Relaxed crystal structures

Bi12O16(PO4) (I23), relaxed in r2SCAN:
{"group": "I23", "cell": {"a": 10.222}, "sites": [["Bi", "24f", 0.023, 0.1758, 0.3234], ["P", "2a", 0, 0, 0], ["O", "8c", 0.2003, 0.2003, 0.2003], ["O", "8c", 0.4122, 0.4122, 0.4122], ["O", "24f", 0.0094, 0.3667, 0.7486]]}

Bi12GaO20 (I23), relaxed in r2SCAN:
{"group": "I23", "cell": {"a": 10.127}, "sites": [["Bi", "24f", 0.0109, 0.1747, 0.3162], ["Ga", "2a", 0, 0, 0], ["O", "8c", 0.1902, 0.1902, 0.1902], ["O", "8c", 0.3936, 0.3936, 0.3936], ["O", "24f", 0.0151, 0.3663, 0.7505]]}

Bi12O16(AsO4) (I23), relaxed in r2SCAN:
{"group": "I23", "cell": {"a": 10.271}, "sites": [["Bi", "24f", 0.0235, 0.1762, 0.3244], ["As", "2a", 0, 0, 0], ["O", "8c", 0.1982, 0.1982, 0.1982], ["O", "8c", 0.4044, 0.4044, 0.4044], ["O", "24f", 0.0086, 0.3662, 0.7472]]}

Bi12BO20 (I23), relaxed in r2SCAN:
{"group": "I23", "cell": {"a": 10.041}, "sites": [["Bi", "24f", 0.0143, 0.1741, 0.3154], ["B", "2a", 0, 0, 0], ["O", "8c", 0.1994, 0.1994, 0.1994], ["O", "8c", 0.4138, 0.4138, 0.4138], ["O", "24f", 0.0153, 0.3669, 0.7533]]}

Bi12SbO20 (I23), relaxed in r2SCAN:
{"group": "I23", "cell": {"a": 10.319}, "sites": [["Bi", "24f", 0.0218, 0.1764, 0.3245], ["Sb", "2a", 0, 0, 0], ["O", "8c", 0.1928, 0.1928, 0.1928], ["O", "8c", 0.3939, 0.3939, 0.3939], ["O", "24f", 0.0089, 0.3654, 0.745]]}
